Relaxed structures: I4/mmm TiAl3(101) on Pbam Ca2SnO4(010)

6 cells of TiAl3(101) on 6 of Ca2SnO4(010), with [10-1] along [001]; the film is strained by +4.7% and +0.4% in the plane and −0.8% along its normal. The learned potential PET-MAD placed the film on the substrate, for up to three pairs of terminations. DFT then relaxed up to 6 Å on each side of the interface, with the rest of the substrate held and the rest of the film rigid, and the same atoms of each slab alone.

The interface (72 Al, 48 Ca, 96 O, 24 Sn and 24 Ti atoms), relaxed in r2SCAN+rVV10:
264
Lattice="9.8038 0 0 0 11.4959 0 0 0 46.08" pbc="T T F"
O 1.634 0.706 7.056
O 4.902 0.706 7.056
O 8.169 0.706 7.056
Ca 0.001 2.175 7.059
Ca 3.268 2.175 7.059
Ca 6.536 2.175 7.059
O 1.634 6.454 7.056
O 4.902 6.454 7.056
O 8.169 6.454 7.056
Ca 0.001 7.923 7.059
Ca 3.268 7.923 7.059
Ca 6.536 7.923 7.059
O 1.634 3.589 8.036
O 4.902 3.589 8.036
O 8.169 3.589 8.036
O 1.634 9.336 8.036
O 4.902 9.336 8.036
O 8.169 9.336 8.036
Ca 0 5.294 8.184
Ca 3.268 5.294 8.184
Ca 6.536 5.294 8.184
Ca 0 11.042 8.184
Ca 3.268 11.042 8.184
Ca 6.536 11.042 8.184
O -0.001 1.556 9.505
O 3.267 1.556 9.505
O 6.535 1.556 9.505
O -0.001 7.304 9.505
O 3.267 7.304 9.505
O 6.535 7.304 9.505
Sn 1.634 2.86 9.941
Sn 4.902 2.86 9.941
Sn 8.17 2.86 9.941
Sn 1.634 8.608 9.941
Sn 4.902 8.608 9.941
Sn 8.17 8.608 9.941
O 0 4.165 10.415
O 3.268 4.165 10.415
O 6.536 4.165 10.415
O 0 9.913 10.415
O 3.268 9.913 10.415
O 6.536 9.913 10.415
Ca 0 0.403 11.697
Ca 3.268 0.403 11.697
Ca 6.536 0.403 11.697
Ca 0 6.151 11.697
Ca 3.268 6.151 11.697
Ca 6.536 6.151 11.697
O 1.634 2.088 11.809
O 4.902 2.088 11.809
O 8.17 2.088 11.809
O 1.634 7.836 11.809
O 4.902 7.836 11.809
O 8.17 7.836 11.809
O 1.634 4.962 12.908
O 4.902 4.962 12.908
O 8.17 4.962 12.908
O 1.634 10.71 12.908
O 4.902 10.71 12.908
O 8.17 10.71 12.908
Ca 0 3.277 13.02
Ca 3.268 3.277 13.02
Ca 6.536 3.277 13.02
Ca 0 9.024 13.02
Ca 3.268 9.024 13.02
Ca 6.536 9.024 13.02
O 0 1.305 14.303
O 3.268 1.305 14.303
O 6.536 1.305 14.303
O 0 7.053 14.303
O 3.268 7.053 14.303
O 6.536 7.053 14.303
Sn 1.634 0 14.779
Sn 4.902 0 14.779
Sn 8.17 0 14.779
Sn 1.634 5.748 14.779
Sn 4.902 5.748 14.779
Sn 8.17 5.748 14.779
O 0 4.443 15.254
O 3.268 4.443 15.254
O 6.536 4.443 15.254
O 0 10.191 15.254
O 3.268 10.191 15.254
O 6.536 10.191 15.254
Ca 0 2.471 16.537
Ca 3.268 2.471 16.537
Ca 6.536 2.471 16.537
Ca 0 8.219 16.537
Ca 3.268 8.219 16.537
Ca 6.536 8.219 16.537
O 1.634 0.786 16.649
O 4.902 0.786 16.649
O 8.17 0.786 16.649
O 1.634 6.534 16.649
O 4.902 6.534 16.649
O 8.17 6.534 16.649
O 1.634 3.66 17.748
O 4.902 3.66 17.748
O 8.17 3.66 17.748
O 1.634 9.408 17.748
O 4.902 9.408 17.748
O 8.17 9.408 17.748
Ca 0 5.345 17.86
Ca 3.268 5.345 17.86
Ca 6.536 5.345 17.86
Ca 0 11.093 17.86
Ca 3.268 11.093 17.86
Ca 6.536 11.093 17.86
O 0 1.569 19.144
O 3.268 1.569 19.144
O 6.536 1.569 19.144
O 0 7.317 19.144
O 3.268 7.317 19.144
O 6.536 7.317 19.144
Sn 1.634 2.874 19.619
Sn 4.902 2.874 19.619
Sn 8.17 2.874 19.619
Sn 1.634 8.622 19.619
Sn 4.902 8.622 19.619
Sn 8.17 8.622 19.619
O 0.012 4.188 20.069
O 3.251 4.197 20.116
O 6.525 4.171 20.114
O 0.024 9.929 20.119
O 3.264 9.944 20.066
O 6.533 9.935 20.059
Ca 9.789 6.146 21.311
Ca 3.288 0.335 21.39
Ca 0.041 0.431 21.372
Ca 6.552 0.359 21.381
Ca 3.231 6.178 21.418
Ca 6.487 6.209 21.372
O 4.87 2.043 21.451
O 1.647 2.078 21.466
O 8.205 2.089 21.459
O 8.183 7.847 21.474
O 1.655 7.856 21.528
O 4.862 7.875 21.503
Ca 3.209 3.328 22.549
Ca 6.523 3.314 22.499
O 8.188 4.996 22.537
O 4.847 4.904 22.573
O 1.48 5.07 22.743
Ca 0.075 9.128 22.679
O 8.181 10.691 22.655
Ca 9.788 3.283 22.788
O 1.835 10.691 22.823
O 4.93 10.696 22.792
Ca 3.387 8.97 22.921
Ca 6.651 8.958 22.956
O 0.138 1.194 23.592
O 6.59 1.371 23.561
O 6.336 6.884 23.688
O 3.374 1.586 24.131
O 3.348 6.932 24.248
O 9.007 7.755 24.207
Sn 8.255 0.314 24.342
Sn 8.019 5.992 24.332
Sn 5.085 0.347 24.468
Sn 4.933 5.564 24.512
Sn 1.667 0.245 24.615
O 3.051 4.123 24.696
Sn 1.556 5.532 24.776
O 9.778 10.087 25.202
O 0.119 3.556 25.395
O 7.053 9.189 25.411
O 4.248 9.079 25.554
Al 3.383 2.697 25.681
Al 8.771 8.707 25.722
O 5.176 2.769 25.927
Al 3.332 7.556 25.983
Al 8.719 4.64 26.38
Al 3.583 10.493 26.512
Al 8.465 1.03 26.805
Ti 5.922 8.842 26.826
Ti 0.755 2.836 27.029
Ti 5.706 4.393 26.984
Ti 0.754 10.659 27.044
Ti 5.612 1.27 27.163
Ti 0.801 6.718 27.205
Al 2.837 4.801 27.898
Al 7.817 6.763 27.851
Al 2.872 1.143 27.976
Al 7.765 10.534 28.144
Al 7.72 2.999 28.199
Al 2.511 8.661 28.194
Al 4.822 6.775 28.541
Al 9.654 8.689 28.755
Al 4.975 10.583 28.848
Al 0.044 4.793 28.876
Al 0.151 1.021 28.997
Al 4.876 2.955 29.017
Al 6.901 4.944 29.714
Al 2.015 6.659 29.729
Al 6.876 8.592 29.664
Al 6.959 1.002 29.77
Al 2.046 2.968 29.764
Al 2.061 10.664 29.757
Ti 8.96 6.759 30.533
Ti 4.068 8.657 30.535
Ti 4.075 0.995 30.586
Ti 8.976 2.942 30.628
Ti 4.071 4.904 30.561
Ti 8.988 10.592 30.611
Al 6.081 6.771 31.449
Al 1.197 8.671 31.403
Al 6.112 10.572 31.446
Al 1.227 1.031 31.506
Al 6.126 2.954 31.468
Al 1.198 4.842 31.494
Al 8.158 1.018 32.316
Al 3.256 2.934 32.316
Al 8.158 4.85 32.316
Al 3.256 6.766 32.316
Al 8.158 8.682 32.316
Al 3.256 10.598 32.316
Al 5.296 1.017 33.169
Al 0.394 2.933 33.169
Al 5.296 4.849 33.169
Al 0.394 6.765 33.169
Al 5.296 8.681 33.169
Al 0.394 10.597 33.169
Ti 2.434 1.019 34.042
Ti 7.336 2.935 34.042
Ti 2.434 4.851 34.042
Ti 7.336 6.767 34.042
Ti 2.434 8.683 34.042
Ti 7.336 10.599 34.042
Al 9.388 1.019 34.9
Al 4.486 2.935 34.9
Al 9.388 4.851 34.9
Al 4.486 6.766 34.9
Al 9.388 8.682 34.9
Al 4.486 10.598 34.9
Al 6.513 1.018 35.749
Al 1.611 2.934 35.749
Al 6.513 4.85 35.749
Al 1.611 6.766 35.749
Al 6.513 8.682 35.749
Al 1.611 10.598 35.749
Al 3.651 1.02 36.567
Al 8.553 2.936 36.567
Al 3.651 4.852 36.567
Al 8.553 6.768 36.567
Al 3.651 8.684 36.567
Al 8.553 10.6 36.567
Ti 0.821 1.02 37.515
Ti 5.723 2.936 37.515
Ti 0.821 4.851 37.515
Ti 5.723 6.768 37.515
Ti 0.821 8.684 37.515
Ti 5.723 10.6 37.515
Al 7.668 1.022 38.331
Al 2.766 2.938 38.331
Al 7.668 4.854 38.331
Al 2.766 6.77 38.331
Al 7.668 8.686 38.331
Al 2.766 10.602 38.331
Al 4.481 1.02 39.058
Al 9.383 2.936 39.058
Al 4.481 4.851 39.058
Al 9.383 6.768 39.058
Al 4.481 8.684 39.058
Al 9.383 10.6 39.058

The strained slab of I4/mmm TiAl3(101) alone (72 Al and 24 Ti atoms), relaxed in r2SCAN+rVV10:
96
Lattice="9.8038 0 0 0 11.4959 0 0 0 25.92" pbc="T T F"
Al 8.72 1.026 6.6
Al 3.82 2.943 6.599
Al 8.721 4.858 6.599
Al 3.818 6.775 6.6
Al 8.72 8.691 6.599
Al 3.818 10.606 6.599
Ti 5.707 1.026 7.357
Ti 0.805 2.942 7.357
Ti 5.707 4.859 7.357
Ti 0.805 6.775 7.357
Ti 5.707 8.691 7.357
Ti 0.805 10.606 7.357
Al 2.825 1.027 8.159
Al 7.727 2.942 8.158
Al 2.825 4.858 8.158
Al 7.727 6.774 8.159
Al 2.825 8.69 8.159
Al 7.727 10.606 8.159
Al 0.045 1.026 9.103
Al 4.947 2.943 9.103
Al 0.045 4.859 9.103
Al 4.947 6.775 9.103
Al 0.045 8.691 9.103
Al 4.946 10.607 9.103
Al 6.962 1.027 9.933
Al 2.06 2.942 9.934
Al 6.962 4.859 9.934
Al 2.06 6.774 9.933
Al 6.962 8.69 9.934
Al 2.06 10.607 9.934
Ti 4.091 1.027 10.809
Ti 8.993 2.943 10.809
Ti 4.091 4.859 10.809
Ti 8.993 6.775 10.809
Ti 4.091 8.691 10.809
Ti 8.993 10.607 10.809
Al 1.246 1.026 11.681
Al 6.148 2.942 11.681
Al 1.246 4.858 11.681
Al 6.148 6.774 11.681
Al 1.246 8.69 11.681
Al 6.148 10.606 11.681
Al 8.198 1.027 12.536
Al 3.296 2.943 12.536
Al 8.198 4.859 12.536
Al 3.296 6.775 12.536
Al 8.198 8.691 12.536
Al 3.296 10.607 12.536
Al 5.336 1.026 13.389
Al 0.434 2.942 13.389
Al 5.336 4.858 13.389
Al 0.434 6.774 13.389
Al 5.336 8.69 13.389
Al 0.434 10.606 13.389
Ti 2.474 1.028 14.262
Ti 7.376 2.944 14.262
Ti 2.474 4.86 14.262
Ti 7.376 6.776 14.262
Ti 2.474 8.692 14.262
Ti 7.376 10.608 14.262
Al 9.428 1.028 15.12
Al 4.526 2.944 15.12
Al 9.428 4.859 15.12
Al 4.526 6.776 15.12
Al 9.428 8.691 15.12
Al 4.526 10.607 15.12
Al 6.553 1.027 15.969
Al 1.651 2.943 15.969
Al 6.553 4.859 15.969
Al 1.651 6.775 15.969
Al 6.553 8.691 15.969
Al 1.651 10.607 15.969
Al 3.691 1.029 16.788
Al 8.593 2.945 16.788
Al 3.691 4.861 16.788
Al 8.593 6.777 16.788
Al 3.691 8.693 16.788
Al 8.593 10.609 16.788
Ti 0.861 1.029 17.736
Ti 5.763 2.945 17.736
Ti 0.861 4.86 17.736
Ti 5.763 6.777 17.736
Ti 0.861 8.693 17.736
Ti 5.763 10.608 17.736
Al 7.708 1.031 18.551
Al 2.806 2.947 18.551
Al 7.708 4.863 18.551
Al 2.806 6.779 18.551
Al 7.708 8.695 18.551
Al 2.806 10.611 18.551
Al 4.521 1.029 19.279
Al 9.423 2.945 19.279
Al 4.521 4.86 19.279
Al 9.423 6.777 19.279
Al 4.521 8.693 19.279
Al 9.423 10.608 19.279

The interface (72 Al, 48 Ca, 96 O, 24 Sn and 24 Ti atoms), relaxed in r2SCAN+rVV10:
264
Lattice="9.8038 0 0 0 11.4959 0 0 0 46.08" pbc="T T F"
O 1.634 0.706 7.029
O 4.902 0.706 7.029
O 8.169 0.706 7.029
Ca 0.001 2.175 7.032
Ca 3.268 2.175 7.032
Ca 6.536 2.175 7.032
O 1.634 6.454 7.029
O 4.902 6.454 7.029
O 8.169 6.454 7.029
Ca 0.001 7.923 7.032
Ca 3.268 7.923 7.032
Ca 6.536 7.923 7.032
O 1.634 3.589 8.008
O 4.902 3.589 8.008
O 8.169 3.589 8.008
O 1.634 9.336 8.008
O 4.902 9.336 8.008
O 8.169 9.336 8.008
Ca 0 5.294 8.157
Ca 3.268 5.294 8.157
Ca 6.536 5.294 8.157
Ca 0 11.042 8.157
Ca 3.268 11.042 8.157
Ca 6.536 11.042 8.157
O -0.001 1.556 9.477
O 3.267 1.556 9.477
O 6.535 1.556 9.477
O -0.001 7.304 9.477
O 3.267 7.304 9.477
O 6.535 7.304 9.477
Sn 1.634 2.86 9.913
Sn 4.902 2.86 9.913
Sn 8.17 2.86 9.913
Sn 1.634 8.608 9.913
Sn 4.902 8.608 9.913
Sn 8.17 8.608 9.913
O 0 4.165 10.387
O 3.268 4.165 10.387
O 6.536 4.165 10.387
O 0 9.913 10.387
O 3.268 9.913 10.387
O 6.536 9.913 10.387
Ca 0 0.403 11.67
Ca 3.268 0.403 11.67
Ca 6.536 0.403 11.67
Ca 0 6.151 11.67
Ca 3.268 6.151 11.67
Ca 6.536 6.151 11.67
O 1.634 2.088 11.782
O 4.902 2.088 11.782
O 8.17 2.088 11.782
O 1.634 7.836 11.782
O 4.902 7.836 11.782
O 8.17 7.836 11.782
O 1.634 4.962 12.881
O 4.902 4.962 12.881
O 8.17 4.962 12.881
O 1.634 10.71 12.881
O 4.902 10.71 12.881
O 8.17 10.71 12.881
Ca 0 3.277 12.993
Ca 3.268 3.277 12.993
Ca 6.536 3.277 12.993
Ca 0 9.024 12.993
Ca 3.268 9.024 12.993
Ca 6.536 9.024 12.993
O 0 1.305 14.276
O 3.268 1.305 14.276
O 6.536 1.305 14.276
O 0 7.053 14.276
O 3.268 7.053 14.276
O 6.536 7.053 14.276
Sn 1.634 0 14.752
Sn 4.902 0 14.752
Sn 8.17 0 14.752
Sn 1.634 5.748 14.752
Sn 4.902 5.748 14.752
Sn 8.17 5.748 14.752
O 0 4.443 15.227
O 3.268 4.443 15.227
O 6.536 4.443 15.227
O 0 10.191 15.227
O 3.268 10.191 15.227
O 6.536 10.191 15.227
Ca 0 2.471 16.51
Ca 3.268 2.471 16.51
Ca 6.536 2.471 16.51
Ca 0 8.219 16.51
Ca 3.268 8.219 16.51
Ca 6.536 8.219 16.51
O 1.634 0.786 16.622
O 4.902 0.786 16.622
O 8.17 0.786 16.622
O 1.634 6.534 16.622
O 4.902 6.534 16.622
O 8.17 6.534 16.622
O 1.634 3.66 17.721
O 4.902 3.66 17.721
O 8.17 3.66 17.721
O 1.634 9.408 17.721
O 4.902 9.408 17.721
O 8.17 9.408 17.721
Ca 0 5.345 17.833
Ca 3.268 5.345 17.833
Ca 6.536 5.345 17.833
Ca 0 11.093 17.833
Ca 3.268 11.093 17.833
Ca 6.536 11.093 17.833
O 0 1.569 19.117
O 3.268 1.569 19.117
O 6.536 1.569 19.117
O 0 7.317 19.117
O 3.268 7.317 19.117
O 6.536 7.317 19.117
Sn 1.634 2.874 19.592
Sn 4.902 2.874 19.592
Sn 8.17 2.874 19.592
Sn 1.634 8.622 19.592
Sn 4.902 8.622 19.592
Sn 8.17 8.622 19.592
O 3.283 9.941 20.044
O 3.251 4.19 20.061
O 6.545 4.183 20.073
O 9.791 4.18 20.099
O 6.549 9.932 20.078
O 9.801 9.93 20.081
Ca 0.085 0.438 21.321
Ca 6.58 0.409 21.28
Ca 6.473 6.188 21.327
Ca 3.345 0.369 21.404
O 4.933 2.078 21.439
Ca 9.783 6.16 21.403
O 4.89 7.845 21.435
O 1.639 2.111 21.46
O 8.167 2.085 21.468
Ca 3.197 6.095 21.452
O 1.635 7.816 21.453
O 8.151 7.845 21.462
Ca 6.5 3.358 22.531
Ca 0.033 9.091 22.504
O 1.708 10.645 22.547
Ca 9.718 3.331 22.632
O 4.857 4.918 22.572
O 8.108 5.083 22.61
Ca 6.583 9.133 22.617
O 8.263 10.846 22.578
O 5.116 10.834 22.736
Ca 3.192 3.189 22.834
O 1.458 4.963 22.83
Ca 3.371 8.876 22.831
O 3.332 1.115 23.682
O 3.126 6.792 23.871
O 5.845 7.406 23.942
O 0.316 1.43 24.032
O 9.708 7.301 24.043
O 6.073 2.148 24.35
Sn 1.858 11.341 24.424
Sn 8.442 0.018 24.504
Sn 4.782 5.691 24.497
Sn 4.947 0.291 24.572
Sn 8.083 5.837 24.55
O 0.119 9.945 24.748
Sn 1.577 5.762 24.765
O 6.84 9.654 24.934
O 3.341 9.802 24.904
O 9.187 3.836 24.996
O 2.26 3.495 25.104
Al 0.666 2.593 25.447
Al 6.006 8.134 25.524
Al 0.106 8.342 25.524
Al 6.122 2.467 26.079
O 6.862 4.015 26.595
Al 6.563 10.314 26.584
Al 3.185 3.062 26.66
Al 3.631 9.687 26.666
Al 2.078 0.642 26.843
Al 8.686 4.083 26.801
Al 8.283 0.752 27.271
Al 3.472 6.425 27.26
Al 8.107 8.165 27.42
Ti 0.531 6.464 27.735
Ti 5.196 0.662 27.817
Ti 5.393 4.424 27.937
Ti 0.369 10.191 28.042
Ti 5.423 8.246 28.07
Ti 0.484 2.366 28.18
Al 2.502 4.394 28.83
Al 2.523 8.359 28.779
Al 7.471 6.246 28.919
Al 7.45 2.54 28.958
Al 7.465 10.195 29
Al 2.499 0.576 29.196
Al 9.517 4.477 29.646
Al 4.58 2.524 29.722
Al 4.612 10.2 29.717
Al 4.634 6.329 29.761
Al 9.543 8.204 29.76
Al 9.441 0.56 29.858
Al 1.76 6.362 30.535
Al 6.609 0.617 30.613
Al 6.611 4.421 30.602
Al 6.659 8.218 30.61
Al 1.696 10.099 30.63
Al 1.717 2.566 30.652
Ti 3.774 4.435 31.448
Ti 3.794 0.584 31.489
Ti 8.683 2.544 31.477
Ti 8.682 6.315 31.485
Ti 3.779 8.26 31.45
Ti 8.67 10.143 31.495
Al 0.909 0.591 32.348
Al 5.811 2.507 32.348
Al 0.909 4.423 32.348
Al 5.811 6.339 32.348
Al 0.909 8.255 32.348
Al 5.811 10.171 32.348
Al 7.865 0.592 33.206
Al 2.964 2.508 33.206
Al 7.865 4.424 33.206
Al 2.964 6.34 33.206
Al 7.865 8.256 33.206
Al 2.964 10.172 33.206
Al 5.004 0.591 34.059
Al 0.102 2.506 34.059
Al 5.004 4.423 34.059
Al 0.102 6.338 34.059
Al 5.004 8.254 34.059
Al 0.102 10.17 34.059
Ti 2.154 0.592 34.923
Ti 7.055 2.508 34.923
Ti 2.154 4.424 34.923
Ti 7.055 6.34 34.923
Ti 2.154 8.256 34.923
Ti 7.055 10.172 34.923
Al 9.096 0.592 35.802
Al 4.194 2.508 35.802
Al 9.096 4.424 35.802
Al 4.194 6.34 35.802
Al 9.096 8.256 35.802
Al 4.194 10.172 35.802
Al 6.239 0.593 36.61
Al 1.337 2.509 36.61
Al 6.239 4.425 36.61
Al 1.337 6.341 36.61
Al 6.239 8.257 36.61
Al 1.337 10.172 36.61
Al 3.451 0.593 37.562
Al 8.353 2.509 37.562
Al 3.451 4.425 37.562
Al 8.353 6.341 37.562
Al 3.451 8.257 37.562
Al 8.353 10.173 37.562
Ti 0.567 0.593 38.347
Ti 5.468 2.509 38.347
Ti 0.567 4.425 38.347
Ti 5.468 6.341 38.347
Ti 0.567 8.257 38.347
Ti 5.468 10.173 38.347
Al 7.376 0.594 39.118
Al 2.474 2.51 39.118
Al 7.376 4.426 39.118
Al 2.474 6.342 39.118
Al 7.376 8.258 39.118
Al 2.474 10.174 39.118

The strained slab of I4/mmm TiAl3(101) alone (72 Al and 24 Ti atoms), relaxed in r2SCAN+rVV10:
96
Lattice="9.8038 0 0 0 11.4959 0 0 0 25.92" pbc="T T F"
Al 1.775 0.601 6.617
Al 6.676 2.516 6.617
Al 1.777 4.432 6.617
Al 6.676 6.349 6.617
Al 1.773 8.264 6.618
Al 6.678 10.18 6.617
Al 8.384 0.601 7.333
Al 3.483 2.516 7.334
Al 8.383 4.432 7.334
Al 3.482 6.35 7.334
Al 8.385 8.264 7.333
Al 3.481 10.18 7.334
Ti 5.435 0.6 8.144
Ti 0.534 2.517 8.144
Ti 5.435 4.433 8.144
Ti 0.533 6.348 8.144
Ti 5.436 8.265 8.144
Ti 0.533 10.181 8.144
Al 2.599 0.601 9.104
Al 7.5 2.516 9.104
Al 2.599 4.432 9.104
Al 7.5 6.348 9.104
Al 2.598 8.264 9.104
Al 7.501 10.18 9.104
Al 9.564 0.601 9.916
Al 4.663 2.516 9.916
Al 9.564 4.432 9.916
Al 4.662 6.349 9.916
Al 9.565 8.264 9.916
Al 4.662 10.18 9.916
Al 6.664 0.6 10.784
Al 1.762 2.516 10.784
Al 6.664 4.432 10.784
Al 1.762 6.348 10.784
Al 6.664 8.264 10.784
Al 1.762 10.18 10.784
Ti 3.818 0.601 11.641
Ti 8.72 2.517 11.641
Ti 3.818 4.433 11.641
Ti 8.72 6.349 11.641
Ti 3.818 8.265 11.641
Ti 8.72 10.181 11.641
Al 0.95 0.6 12.518
Al 5.852 2.516 12.518
Al 0.95 4.432 12.518
Al 5.852 6.348 12.518
Al 0.95 8.264 12.518
Al 5.852 10.18 12.518
Al 7.906 0.601 13.377
Al 3.004 2.517 13.377
Al 7.906 4.433 13.377
Al 3.004 6.349 13.377
Al 7.906 8.265 13.377
Al 3.004 10.181 13.377
Al 5.044 0.6 14.23
Al 0.142 2.516 14.23
Al 5.044 4.432 14.23
Al 0.142 6.348 14.23
Al 5.044 8.264 14.23
Al 0.142 10.18 14.23
Ti 2.194 0.601 15.094
Ti 7.096 2.517 15.094
Ti 2.194 4.433 15.094
Ti 7.096 6.349 15.094
Ti 2.194 8.265 15.094
Ti 7.096 10.181 15.094
Al 9.136 0.601 15.973
Al 4.235 2.517 15.973
Al 9.136 4.433 15.973
Al 4.235 6.349 15.973
Al 9.136 8.265 15.973
Al 4.235 10.181 15.973
Al 6.28 0.602 16.781
Al 1.378 2.518 16.781
Al 6.28 4.434 16.781
Al 1.378 6.35 16.781
Al 6.28 8.266 16.781
Al 1.378 10.182 16.781
Al 3.492 0.603 17.733
Al 8.394 2.519 17.733
Al 3.492 4.434 17.733
Al 8.394 6.351 17.733
Al 3.492 8.267 17.733
Al 8.394 10.182 17.733
Ti 0.607 0.602 18.518
Ti 5.509 2.518 18.518
Ti 0.607 4.434 18.518
Ti 5.509 6.35 18.518
Ti 0.607 8.266 18.518
Ti 5.509 10.182 18.518
Al 7.417 0.603 19.289
Al 2.515 2.519 19.289
Al 7.417 4.435 19.289
Al 2.515 6.351 19.289
Al 7.417 8.267 19.289
Al 2.515 10.183 19.289
